Relaxed structures from a DFT study of the C vacancy at the Si core of the basal 90° Shockley partial in SiC (P63mc)

They can include metastable forms and reference structures, such as a clean host or a free molecule. Learned potentials proposed many of the starting structures, and made any amorphous part.

The defect in the dipole's cell (C447Si448, charge -2), relaxed in r2SCAN:
895
Lattice="19.5527 -20.1928 -1.5565 17.7566 20.1928 1.5522 0 0 12.3107" pbc="T T T"
Si 8.972 -2.387 -0.185
C 8.887 -5.505 -0.063
C 17.582 -17.96 -0.018
Si 19.368 -17.341 -0.012
C 19.458 -15.447 -0.013
Si 15.944 -14.784 -0.014
Si 21.243 -14.825 -0.013
C 15.976 -12.894 -0.013
C 21.284 -12.923 -0.015
Si 14.208 -12.272 -0.013
Si 19.512 -12.288 -0.013
Si 24.852 -12.31 -0.021
C 14.205 -10.396 -0.013
C 19.519 -10.396 -0.012
C 24.862 -10.403 -0.015
Si 12.428 -9.791 -0.015
Si 17.741 -9.764 -0.012
Si 23.079 -9.761 -0.013
Si 28.43 -9.754 -0.017
C 12.409 -7.914 -0.019
C 17.716 -7.872 -0.01
C 23.064 -7.858 -0.01
C 28.436 -7.831 -0.01
Si 8.881 -7.356 -0.036
Si 14.169 -7.282 -0.012
Si 19.486 -7.241 -0.009
Si 24.845 -7.209 -0.008
Si 30.221 -7.183 -0.014
C 14.127 -5.404 -0.008
C 19.429 -5.353 -0.006
C 24.803 -5.318 -0.004
C 30.241 -5.265 -0.015
Si 10.642 -4.888 -0.019
Si 5.405 -4.814 -0.022
Si 15.872 -4.747 -0.005
Si 21.197 -4.709 -0.006
Si 32.06 -4.666 -0.012
Si 26.589 -4.638 0.012
C 10.651 -3.056 -0.009
C 5.488 -2.927 -0.02
C 15.772 -2.856 0.003
C 21.081 -2.816 -0.006
C 26.494 -2.771 0.035
C 32.144 -2.765 -0.019
Si 13.989 -2.253 0.005
Si 3.786 -2.239 0.009
Si 19.27 -2.2 -0.001
Si 24.656 -2.142 0.008
Si 30.339 -2.059 -0.022
C 13.787 -0.365 0.029
C 19.064 -0.315 0.006
C 24.325 -0.265 -0.004
C 36.01 -0.299 -0.008
C 4.054 -0.347 0.069
Si 5.93 0.242 0.121
Si 11.994 0.229 0.072
Si 27.486 0.284 0.532
Si 9.407 0.205 1.202
C 8.069 -3.029 1.362
C 8.97 2.096 1.412
C 20.233 -17.979 1.53
C 22.121 -15.467 1.527
C 16.811 -15.426 1.524
Si 23.92 -14.852 1.52
Si 18.584 -14.807 1.525
C 13.329 -12.876 1.526
C 18.625 -12.91 1.525
C 23.954 -12.942 1.52
Si 16.858 -12.278 1.526
Si 22.177 -12.298 1.525
C 11.549 -10.408 1.526
C 16.86 -10.394 1.527
C 22.187 -10.4 1.527
C 27.538 -10.41 1.521
Si 9.772 -9.811 1.523
Si 15.083 -9.774 1.526
Si 20.406 -9.763 1.528
Si 25.758 -9.754 1.524
C 9.762 -7.943 1.511
C 15.06 -7.89 1.526
C 20.384 -7.866 1.53
C 25.755 -7.84 1.529
Si 11.527 -7.326 1.525
Si 16.822 -7.255 1.529
Si 22.161 -7.23 1.53
Si 27.54 -7.176 1.532
C 6.254 -5.458 1.515
C 11.506 -5.463 1.529
C 16.768 -5.37 1.533
C 22.106 -5.339 1.533
C 27.533 -5.268 1.54
Si 8.026 -4.879 1.457
Si 13.239 -4.786 1.53
Si 18.525 -4.726 1.534
Si 23.884 -4.686 1.534
Si 29.34 -4.592 1.528
C 2.885 -2.871 1.54
C 13.166 -2.895 1.543
C 18.41 -2.834 1.538
C 23.766 -2.794 1.538
C 29.392 -2.678 1.524
Si 6.37 -2.36 1.525
Si 11.395 -2.311 1.527
Si 16.612 -2.216 1.544
Si 21.946 -2.182 1.537
Si 33.095 -2.156 1.524
C 1.344 -0.316 1.548
C 21.714 -0.299 1.539
C 33.358 -0.268 1.496
Si 19.916 0.324 1.545
Si 35.151 0.341 1.521
Si 25.241 0.491 1.465
Si 29.777 0.512 1.466
C 3.354 2.193 1.549
C 19.739 2.217 1.546
C 30.11 2.371 1.541
Si 5.182 2.796 1.543
Si 10.756 2.759 1.515
Si 16.162 2.821 1.548
Si 21.492 2.855 1.546
Si 31.863 2.919 1.534
C 5.25 4.696 1.534
C 10.69 4.661 1.53
C 16.072 4.713 1.544
C 21.405 4.744 1.548
C 31.936 4.806 1.538
Si 7.057 5.309 1.507
Si 12.472 5.319 1.54
Si 17.845 5.353 1.545
Si 28.432 5.454 1.544
C 7.078 7.229 1.526
C 12.445 7.229 1.54
C 17.799 7.25 1.544
C 23.123 7.275 1.548
C 28.429 7.326 1.541
Si 10.655 7.86 1.537
Si 16.015 7.872 1.543
Si 21.348 7.88 1.545
Si 26.654 7.907 1.547
C 10.656 9.776 1.541
C 16.005 9.767 1.543
C 21.329 9.762 1.543
C 26.643 9.774 1.538
Si 14.226 10.41 1.543
Si 19.559 10.394 1.543
Si 24.868 10.378 1.54
C 24.864 12.248 1.534
C 14.246 12.316 1.546
C 19.569 12.286 1.543
Si 16.034 12.936 1.546
Si 21.345 12.896 1.541
C 16.088 14.829 1.548
C 21.386 14.779 1.542
Si 17.883 15.452 1.548
Si 27.52 -1.958 1.554
C 11.156 -0.42 1.593
C 16.396 -0.33 1.562
Si 3.149 0.302 1.566
Si 14.576 0.285 1.585
C 14.387 2.179 1.551
C 24.961 2.346 1.555
Si 26.72 2.938 1.583
C 26.681 4.825 1.57
Si 23.163 5.389 1.552
C 17.999 17.348 1.554
Si 16.245 18 1.551
C 6.744 -0.524 1.757
C 8.277 -0.527 2.47
Si 8.806 -2.358 2.905
Si 8.88 -7.343 3.045
C 8.876 -5.481 3.019
Si 10.615 -4.832 3.049
Si 30.347 -2.055 3.046
C 24.426 -0.25 3.026
C 30.755 -0.202 2.965
Si 32.515 0.376 3.024
Si 7.943 2.72 2.971
C 7.956 4.642 3.025
C 17.574 -17.961 3.06
Si 19.362 -17.341 3.065
C 19.454 -15.448 3.065
Si 15.949 -14.78 3.064
Si 21.24 -14.824 3.064
C 15.979 -12.892 3.065
C 21.282 -12.922 3.064
Si 14.208 -12.276 3.066
Si 19.51 -12.288 3.065
Si 24.854 -12.311 3.057
C 14.207 -10.401 3.066
C 19.518 -10.397 3.067
C 24.864 -10.403 3.063
Si 12.431 -9.795 3.063
Si 17.74 -9.765 3.067
Si 23.081 -9.759 3.065
Si 28.43 -9.752 3.062
C 12.416 -7.925 3.059
C 17.716 -7.873 3.068
C 23.067 -7.854 3.068
C 28.435 -7.829 3.07
Si 14.171 -7.283 3.063
Si 19.485 -7.242 3.069
Si 24.85 -7.203 3.066
Si 30.221 -7.182 3.068
C 14.13 -5.404 3.065
C 19.428 -5.354 3.073
C 24.812 -5.307 3.069
C 30.24 -5.264 3.072
Si 5.405 -4.82 3.064
Si 15.872 -4.745 3.072
Si 21.196 -4.71 3.073
Si 32.061 -4.668 3.067
Si 26.598 -4.612 3.07
C 5.493 -2.942 3.072
C 10.573 -2.936 3.057
C 15.769 -2.852 3.08
C 21.076 -2.819 3.076
C 32.148 -2.773 3.069
C 26.513 -2.716 3.08
Si 3.781 -2.249 3.079
Si 13.98 -2.247 3.087
Si 19.268 -2.201 3.078
Si 24.674 -2.134 3.058
C 3.972 -0.351 3.108
C 13.702 -0.364 3.142
C 19.055 -0.316 3.077
C 35.999 -0.298 3.07
Si 5.764 0.24 3.145
Si 0.497 0.322 3.09
Si 17.258 0.311 3.088
Si 22.587 0.349 3.057
C 6.07 2.13 3.066
C 11.666 2.121 3.086
C 17.078 2.204 3.084
C 22.375 2.239 3.085
C 32.711 2.27 3.066
Si 2.486 2.83 3.09
Si 13.458 2.784 3.091
Si 18.839 2.84 3.082
Si 24.108 2.903 3.097
Si 34.479 2.874 3.071
Si 29.276 2.995 3.088
C 13.38 4.683 3.081
C 18.747 4.728 3.083
C 24.044 4.785 3.098
C 29.304 4.859 3.083
Si 9.761 5.282 3.064
Si 15.162 5.337 3.083
Si 20.511 5.367 3.084
Si 25.8 5.422 3.101
Si 31.071 5.438 3.078
C 9.759 7.209 3.074
C 15.123 7.241 3.082
C 20.466 7.259 3.083
C 25.775 7.301 3.089
Si 7.978 7.866 3.068
Si 13.334 7.866 3.081
Si 18.687 7.876 3.082
Si 24.001 7.892 3.085
Si 29.31 7.916 3.081
C 13.329 9.772 3.082
C 18.671 9.765 3.082
C 23.984 9.765 3.079
Si 11.549 10.431 3.08
Si 16.897 10.402 3.082
Si 22.213 10.385 3.081
C 16.915 12.3 3.083
C 22.215 12.268 3.079
C 11.561 12.353 3.083
Si 18.696 12.919 3.083
Si 23.988 12.865 3.073
Si 13.356 12.967 3.083
C 18.749 14.809 3.085
C 13.398 14.866 3.084
Si 20.533 15.427 3.083
Si 15.207 15.478 3.085
C 15.316 17.374 3.086
Si 18.905 17.98 3.093
Si 11.824 0.221 3.188
C 27.55 2.339 3.154
Si 27.891 0.437 3.409
Si 8.339 0.213 4.293
C 8.055 -3.007 4.496
Si 29.939 0.541 4.482
C 8.798 2.081 4.502
C 20.231 -17.978 4.603
Si 22.035 -17.36 4.608
C 22.121 -15.465 4.602
C 16.807 -15.431 4.603
Si 18.583 -14.81 4.605
Si 23.919 -14.85 4.595
C 13.324 -12.886 4.605
C 18.624 -12.912 4.604
C 23.953 -12.94 4.596
Si 16.856 -12.28 4.605
Si 22.177 -12.296 4.601
C 11.55 -10.409 4.602
C 16.859 -10.395 4.606
C 22.188 -10.398 4.605
C 27.537 -10.41 4.597
Si 9.772 -9.812 4.597
Si 15.083 -9.773 4.604
Si 20.407 -9.761 4.605
Si 25.758 -9.751 4.602
C 9.763 -7.946 4.583
C 15.06 -7.888 4.604
C 20.387 -7.862 4.608
C 25.755 -7.833 4.607
Si 11.526 -7.324 4.589
Si 16.821 -7.254 4.607
Si 22.166 -7.224 4.607
Si 27.539 -7.169 4.609
C 6.254 -5.464 4.596
C 11.504 -5.457 4.582
C 16.768 -5.369 4.611
C 22.116 -5.33 4.611
C 27.525 -5.246 4.619
Si 8.018 -4.87 4.556
Si 13.246 -4.797 4.604
Si 18.524 -4.725 4.612
Si 23.897 -4.671 4.608
Si 29.324 -4.583 4.603
C 2.887 -2.866 4.619
C 13.18 -2.916 4.614
C 18.409 -2.833 4.617
C 23.792 -2.773 4.613
C 29.32 -2.621 4.602
Si 11.414 -2.364 4.627
Si 6.374 -2.3 4.608
Si 16.614 -2.216 4.62
Si 21.951 -2.175 4.612
Si 33.103 -2.161 4.595
Si 27.357 -2.042 4.641
C 1.358 -0.317 4.637
C 16.41 -0.33 4.627
C 21.702 -0.295 4.589
C 33.339 -0.271 4.586
Si 14.602 0.288 4.642
Si 19.907 0.324 4.607
Si 35.14 0.34 4.605
Si 25.139 0.372 4.626
C 3.369 2.188 4.632
C 14.403 2.181 4.624
C 19.731 2.218 4.62
C 24.969 2.275 4.642
C 30.144 2.396 4.618
Si 10.687 2.686 4.599
Si 5.202 2.781 4.626
Si 16.17 2.824 4.623
Si 21.481 2.857 4.619
Si 31.886 2.937 4.61
C 10.657 4.621 4.61
C 5.258 4.686 4.614
C 16.077 4.715 4.621
C 21.401 4.746 4.622
C 26.67 4.82 4.649
C 31.945 4.815 4.616
Si 7.064 5.295 4.587
Si 12.455 5.299 4.616
Si 17.848 5.355 4.622
Si 23.155 5.403 4.624
Si 28.428 5.441 4.628
C 7.081 7.221 4.603
C 12.436 7.218 4.618
C 17.801 7.251 4.621
C 23.119 7.283 4.623
C 28.427 7.317 4.623
Si 10.653 7.86 4.613
Si 16.016 7.873 4.62
Si 21.345 7.883 4.622
Si 26.653 7.906 4.624
C 10.656 9.776 4.616
C 16.005 9.768 4.62
C 21.327 9.763 4.62
C 26.643 9.772 4.615
Si 14.227 10.412 4.619
Si 19.557 10.394 4.621
Si 24.869 10.379 4.617
C 14.246 12.318 4.62
C 19.569 12.286 4.621
C 24.865 12.252 4.611
Si 16.034 12.937 4.621
Si 21.344 12.895 4.619
C 16.088 14.83 4.622
C 21.385 14.777 4.62
Si 17.883 15.454 4.624
C 17.997 17.352 4.63
Si 16.241 18 4.625
C 6.593 -0.404 4.686
Si 3.176 0.297 4.664
Si 26.693 2.94 4.666
C 11.026 -0.534 4.837
C 26.883 -0.23 4.865
C 9.483 -0.554 5.513
Si 8.972 -2.387 5.97
C 17.583 -17.962 6.136
Si 19.369 -17.342 6.143
C 19.458 -15.448 6.142
Si 15.939 -14.794 6.141
Si 21.243 -14.825 6.142
C 15.972 -12.901 6.142
C 21.284 -12.923 6.141
Si 14.205 -12.274 6.141
Si 19.512 -12.288 6.142
Si 24.853 -12.309 6.134
C 14.204 -10.398 6.141
C 19.519 -10.396 6.143
C 24.863 -10.401 6.14
Si 12.428 -9.79 6.14
Si 17.741 -9.764 6.143
Si 23.082 -9.756 6.143
Si 28.43 -9.755 6.137
C 12.409 -7.914 6.136
C 17.717 -7.871 6.145
C 23.071 -7.848 6.146
C 28.437 -7.832 6.143
Si 8.881 -7.356 6.12
Si 14.169 -7.281 6.143
Si 19.487 -7.24 6.147
Si 24.855 -7.196 6.146
Si 30.227 -7.195 6.134
C 8.887 -5.505 6.092
C 14.127 -5.403 6.147
C 30.253 -5.284 6.129
Si 10.642 -4.888 6.136
Si 5.405 -4.814 6.133
Si 21.198 -4.706 6.15
Si 32.07 -4.679 6.139
C 10.651 -3.056 6.147
C 5.488 -2.927 6.136
C 32.157 -2.779 6.134
Si 30.362 -2.098 6.118
C 24.238 -0.263 6.131
C 36.004 -0.3 6.14
C 30.66 -0.214 6.081
Si 22.502 0.345 6.144
Si 32.489 0.372 6.117
C 11.693 2.122 6.142
C 32.702 2.261 6.149
Si 7.954 2.723 6.09
C 7.96 4.645 6.125
Si 9.761 5.286 6.144
Si 7.978 7.866 6.145
C 19.431 -5.351 6.15
C 24.822 -5.291 6.153
Si 15.872 -4.746 6.15
Si 26.614 -4.611 6.179
C 15.772 -2.855 6.159
C 21.079 -2.812 6.152
C 26.559 -2.691 6.237
Si 13.989 -2.253 6.16
Si 3.786 -2.239 6.164
Si 19.268 -2.198 6.155
Si 24.647 -2.117 6.174
C 13.788 -0.364 6.185
C 4.054 -0.347 6.224
C 19.061 -0.312 6.159
Si 11.994 0.23 6.227
Si 0.491 0.323 6.162
Si 17.251 0.311 6.17
C 6.1 2.139 6.182
C 17.075 2.204 6.165
C 22.353 2.242 6.158
C 27.518 2.35 6.237
Si 13.471 2.796 6.154
Si 18.838 2.838 6.162
Si 24.081 2.924 6.159
Si 29.268 2.941 6.169
Si 34.477 2.868 6.153
C 13.386 4.689 6.156
C 18.747 4.727 6.162
C 24.033 4.798 6.161
C 29.296 4.822 6.167
Si 15.165 5.34 6.158
Si 20.511 5.366 6.163
Si 25.792 5.43 6.178
Si 31.063 5.424 6.156
C 9.76 7.212 6.151
C 15.125 7.242 6.158
C 20.466 7.259 6.161
C 25.772 7.304 6.166
Si 13.335 7.865 6.155
Si 18.687 7.876 6.161
Si 23.998 7.894 6.162
Si 29.31 7.917 6.158
C 13.331 9.77 6.156
C 18.671 9.764 6.16
C 23.983 9.765 6.157
Si 11.551 10.425 6.155
Si 16.897 10.402 6.159
Si 22.212 10.385 6.158
C 11.567 12.342 6.156
C 16.914 12.3 6.16
C 22.215 12.267 6.157
Si 18.695 12.919 6.16
Si 23.989 12.862 6.152
Si 13.359 12.962 6.158
C 18.748 14.81 6.162
C 13.405 14.859 6.159
Si 20.533 15.429 6.162
Si 15.21 15.475 6.161
C 15.321 17.372 6.163
Si 18.906 17.981 6.172
Si 5.93 0.242 6.276
Si 27.172 0.533 6.554
Si 9.407 0.205 7.357
C 8.069 -3.029 7.517
Si 8.026 -4.879 7.612
Si 25.089 0.528 7.596
C 8.97 2.096 7.568
C 20.234 -17.979 7.685
C 22.122 -15.467 7.682
C 16.811 -15.428 7.679
Si 23.92 -14.851 7.675
Si 18.585 -14.808 7.68
C 13.328 -12.877 7.681
C 18.625 -12.911 7.68
C 23.954 -12.941 7.675
Si 16.857 -12.28 7.68
Si 22.178 -12.296 7.679
C 11.549 -10.407 7.68
C 16.859 -10.395 7.68
C 22.189 -10.397 7.681
C 27.538 -10.41 7.676
Si 9.771 -9.811 7.678
Si 15.083 -9.774 7.68
Si 20.407 -9.761 7.682
Si 25.758 -9.753 7.679
C 9.762 -7.943 7.666
C 15.06 -7.89 7.68
C 20.387 -7.863 7.685
C 25.758 -7.835 7.684
Si 11.527 -7.326 7.681
Si 16.822 -7.255 7.684
Si 22.165 -7.225 7.685
Si 27.545 -7.184 7.686
C 6.253 -5.458 7.67
C 11.506 -5.463 7.684
C 16.768 -5.369 7.688
C 22.113 -5.333 7.689
C 27.551 -5.273 7.696
Si 13.239 -4.786 7.685
Si 18.524 -4.724 7.689
Si 23.89 -4.674 7.691
Si 29.377 -4.649 7.684
C 2.884 -2.871 7.695
C 13.166 -2.894 7.698
C 18.409 -2.831 7.695
C 23.77 -2.784 7.697
C 29.451 -2.759 7.684
Si 6.37 -2.36 7.68
Si 11.395 -2.311 7.682
Si 16.612 -2.216 7.7
Si 21.942 -2.175 7.695
Si 33.106 -2.166 7.678
C 11.156 -0.42 7.748
C 1.342 -0.316 7.701
C 16.398 -0.329 7.719
C 21.696 -0.294 7.701
C 33.364 -0.275 7.651
Si 3.148 0.302 7.72
Si 14.577 0.286 7.741
Si 19.906 0.326 7.704
Si 35.157 0.338 7.675
Si 29.93 0.393 7.676
C 3.354 2.193 7.704
C 14.388 2.179 7.707
C 19.733 2.219 7.703
C 30.09 2.291 7.708
C 24.913 2.387 7.716
Si 5.182 2.796 7.698
Si 10.756 2.759 7.67
Si 16.163 2.821 7.704
Si 21.484 2.858 7.703
Si 31.858 2.894 7.693
C 5.25 4.696 7.689
C 10.69 4.661 7.686
C 16.073 4.713 7.699
C 21.402 4.746 7.704
C 26.669 4.845 7.73
C 31.924 4.784 7.695
Si 7.057 5.309 7.663
Si 12.473 5.319 7.695
Si 17.846 5.353 7.7
Si 23.157 5.395 7.709
Si 28.428 5.454 7.701
C 7.078 7.229 7.681
C 12.445 7.229 7.695
C 17.8 7.25 7.699
C 23.121 7.279 7.703
C 28.427 7.324 7.696
Si 10.655 7.86 7.692
Si 16.015 7.872 7.698
Si 21.346 7.881 7.701
Si 26.651 7.909 7.702
C 10.657 9.776 7.694
C 16.005 9.767 7.698
C 21.328 9.762 7.698
C 26.643 9.775 7.693
Si 14.226 10.409 7.697
Si 19.558 10.394 7.698
Si 24.867 10.378 7.695
C 24.863 12.248 7.69
C 14.246 12.315 7.698
C 19.569 12.287 7.699
Si 16.033 12.935 7.699
Si 21.344 12.896 7.696
C 16.088 14.828 7.7
C 21.385 14.78 7.697
Si 17.883 15.452 7.702
C 17.998 17.348 7.707
Si 16.244 17.999 7.701
Si 27.654 -2.091 7.754
Si 26.67 2.982 7.764
C 6.744 -0.524 7.913
C 28.173 -0.245 7.899
C 8.277 -0.528 8.626
Si 8.806 -2.358 9.06
Si 7.943 2.72 9.126
C 17.58 -17.96 9.216
Si 19.366 -17.34 9.221
C 19.456 -15.447 9.219
Si 15.952 -14.777 9.219
Si 21.241 -14.823 9.219
C 15.98 -12.891 9.22
C 21.283 -12.922 9.218
Si 14.21 -12.273 9.22
Si 19.511 -12.287 9.219
Si 24.854 -12.312 9.212
C 14.207 -10.399 9.22
C 19.518 -10.396 9.221
C 24.865 -10.403 9.217
Si 12.431 -9.795 9.218
Si 17.74 -9.765 9.221
Si 23.082 -9.757 9.22
Si 28.431 -9.757 9.217
C 12.416 -7.924 9.214
C 17.716 -7.872 9.222
C 23.071 -7.85 9.223
C 28.439 -7.836 9.225
Si 8.88 -7.343 9.2
Si 14.171 -7.283 9.218
Si 19.486 -7.241 9.224
Si 24.855 -7.199 9.224
Si 30.228 -7.196 9.229
C 8.875 -5.48 9.175
C 14.13 -5.404 9.22
C 19.429 -5.353 9.227
C 24.824 -5.296 9.225
C 30.256 -5.286 9.237
Si 5.405 -4.82 9.219
Si 10.615 -4.832 9.205
Si 15.872 -4.745 9.227
Si 21.196 -4.708 9.228
Si 32.077 -4.687 9.228
Si 26.617 -4.62 9.226
C 5.493 -2.941 9.227
C 10.573 -2.936 9.212
C 15.768 -2.851 9.236
C 21.074 -2.817 9.232
C 32.177 -2.795 9.231
C 26.564 -2.7 9.218
Si 3.78 -2.249 9.234
Si 13.98 -2.247 9.242
Si 19.267 -2.2 9.235
Si 24.682 -2.12 9.208
Si 30.398 -2.103 9.227
C 19.058 -0.315 9.241
C 36.004 -0.299 9.226
C 24.408 -0.239 9.19
C 30.823 -0.243 9.168
Si 0.5 0.321 9.245
Si 17.259 0.311 9.248
Si 22.575 0.352 9.223
Si 32.562 0.364 9.204
C 6.07 2.13 9.221
C 11.666 2.121 9.242
C 17.078 2.205 9.242
C 22.364 2.242 9.246
C 32.717 2.261 9.225
Si 2.487 2.83 9.245
Si 13.459 2.784 9.246
Si 18.839 2.84 9.241
Si 34.485 2.872 9.227
Si 29.28 2.995 9.244
C 7.956 4.642 9.18
C 13.381 4.683 9.236
C 18.748 4.728 9.24
C 29.304 4.856 9.233
Si 9.761 5.282 9.22
Si 15.162 5.336 9.239
Si 20.511 5.367 9.243
Si 31.071 5.437 9.234
C 9.759 7.21 9.229
C 15.124 7.24 9.238
C 20.466 7.259 9.24
C 25.771 7.31 9.245
Si 7.978 7.866 9.223
Si 13.335 7.865 9.237
Si 18.687 7.876 9.238
Si 23.997 7.896 9.242
Si 29.31 7.918 9.235
C 13.331 9.771 9.237
C 18.671 9.765 9.237
C 23.982 9.767 9.235
Si 11.55 10.426 9.235
Si 16.897 10.402 9.237
Si 22.211 10.386 9.236
C 11.564 12.347 9.237
C 16.914 12.3 9.238
C 22.214 12.269 9.235
Si 18.695 12.919 9.238
Si 23.988 12.865 9.228
Si 13.359 12.96 9.237
C 18.748 14.809 9.24
C 13.405 14.856 9.238
Si 20.533 15.427 9.238
Si 15.212 15.473 9.24
C 15.323 17.369 9.241
Si 18.904 17.98 9.247
C 3.971 -0.351 9.263
C 13.702 -0.364 9.297
Si 5.764 0.24 9.3
Si 11.824 0.221 9.343
C 27.537 2.37 9.302
Si 24.088 2.921 9.27
C 24.036 4.798 9.26
Si 25.791 5.436 9.266
Si 27.88 0.55 9.614
Si 8.339 0.213 10.448
Si 29.976 0.554 10.635
C 9.763 -7.945 10.739
Si 11.526 -7.324 10.744
C 11.504 -5.457 10.737
Si 8.018 -4.87 10.711
C 8.055 -3.007 10.651
C 8.797 2.081 10.657
Si 7.065 5.295 10.742
C 20.233 -17.977 10.76
Si 22.036 -17.36 10.764
C 22.121 -15.465 10.757
C 16.811 -15.427 10.758
Si 18.585 -14.808 10.759
Si 23.919 -14.85 10.751
C 13.328 -12.876 10.759
C 18.625 -12.911 10.759
C 23.954 -12.941 10.751
Si 16.858 -12.277 10.76
Si 22.177 -12.297 10.756
C 11.549 -10.407 10.757
C 16.859 -10.393 10.76
C 22.188 -10.399 10.758
C 27.537 -10.411 10.753
Si 9.772 -9.812 10.753
Si 15.083 -9.772 10.759
Si 20.407 -9.762 10.76
Si 25.758 -9.754 10.757
C 15.059 -7.888 10.759
C 20.386 -7.863 10.762
C 25.755 -7.838 10.762
Si 16.821 -7.255 10.762
Si 22.165 -7.226 10.763
Si 27.541 -7.177 10.763
C 6.254 -5.464 10.752
C 16.767 -5.37 10.765
C 22.115 -5.332 10.764
C 27.529 -5.261 10.77
Si 13.246 -4.797 10.759
Si 18.524 -4.726 10.767
Si 23.896 -4.674 10.765
Si 29.326 -4.589 10.764
C 2.887 -2.866 10.775
C 13.18 -2.916 10.77
C 18.409 -2.834 10.773
C 23.791 -2.774 10.756
C 29.324 -2.626 10.758
Si 11.414 -2.364 10.782
Si 6.373 -2.3 10.763
Si 16.613 -2.217 10.775
Si 21.955 -2.178 10.764
Si 33.114 -2.162 10.765
Si 27.349 -2.073 10.83
C 6.593 -0.404 10.842
C 1.359 -0.316 10.794
C 16.41 -0.33 10.784
C 21.722 -0.296 10.763
C 33.366 -0.273 10.758
Si 3.176 0.297 10.82
Si 14.602 0.288 10.798
Si 19.918 0.324 10.773
Si 35.155 0.34 10.768
Si 25.181 0.378 10.786
C 3.369 2.188 10.788
C 14.403 2.181 10.78
C 19.733 2.217 10.78
C 24.978 2.278 10.792
C 30.154 2.41 10.767
Si 10.686 2.686 10.754
Si 5.202 2.782 10.781
Si 16.17 2.824 10.779
Si 21.484 2.855 10.784
Si 31.896 2.943 10.768
C 10.657 4.621 10.765
C 5.258 4.686 10.769
C 16.077 4.715 10.777
C 21.402 4.745 10.782
C 26.67 4.829 10.8
C 31.948 4.82 10.769
Si 12.456 5.298 10.772
Si 17.848 5.355 10.778
Si 23.155 5.404 10.79
Si 28.427 5.45 10.782
C 7.081 7.221 10.758
C 12.437 7.218 10.773
C 17.801 7.251 10.777
C 23.118 7.284 10.782
C 28.427 7.323 10.774
Si 10.653 7.859 10.769
Si 16.016 7.872 10.776
Si 21.345 7.884 10.779
Si 26.652 7.908 10.781
C 10.657 9.775 10.773
C 16.006 9.768 10.776
C 21.327 9.764 10.776
C 26.642 9.774 10.771
Si 14.227 10.411 10.776
Si 19.557 10.395 10.776
Si 24.868 10.38 10.772
C 14.246 12.317 10.777
C 19.568 12.286 10.776
C 24.864 12.253 10.767
Si 16.034 12.936 10.777
Si 21.343 12.895 10.775
C 16.089 14.829 10.779
C 21.384 14.778 10.776
Si 17.884 15.453 10.78
C 17.999 17.351 10.786
Si 16.244 17.999 10.783
C 26.912 -0.254 10.948
Si 26.702 2.945 10.853
C 11.026 -0.534 10.992
C 9.482 -0.554 11.668
C 30.662 -0.182 12.234
Si 7.954 2.723 12.245
Si 0.494 0.323 12.32
Si 17.253 0.31 12.326
Si 22.557 0.343 12.312
Si 32.485 0.381 12.279
C 6.1 2.139 12.338
C 11.692 2.122 12.298
C 17.076 2.203 12.321
C 22.371 2.238 12.318
C 32.708 2.27 12.304
Si 13.47 2.796 12.31
Si 18.839 2.837 12.32
Si 24.106 2.905 12.323
Si 34.481 2.872 12.309
Si 29.264 2.974 12.317
C 7.96 4.645 12.28
C 13.385 4.689 12.312
C 18.747 4.727 12.318
C 24.042 4.787 12.321
C 29.304 4.85 12.313
Si 9.761 5.285 12.299
Si 15.165 5.34 12.313
Si 20.511 5.366 12.32
Si 25.8 5.424 12.338
Si 31.069 5.436 12.311
C 9.76 7.212 12.307
C 15.125 7.242 12.314
C 20.466 7.258 12.318
C 25.774 7.302 12.323
Si 7.978 7.866 12.301
Si 13.335 7.865 12.311
Si 18.687 7.876 12.317
Si 24 7.893 12.32
Si 29.311 7.918 12.313
C 13.332 9.77 12.313
C 18.671 9.765 12.315
C 23.984 9.765 12.313
Si 11.551 10.424 12.314
Si 16.897 10.401 12.315
Si 22.212 10.385 12.314
C 11.567 12.341 12.32
C 16.914 12.3 12.316
C 22.215 12.267 12.312
Si 18.695 12.919 12.316
Si 23.989 12.862 12.308
Si 13.36 12.96 12.319
C 18.748 14.81 12.318
C 13.407 14.857 12.324
Si 20.534 15.429 12.317
Si 15.213 15.474 12.32
C 15.328 17.37 12.323
Si 18.907 17.981 12.328
C 27.553 2.328 12.365
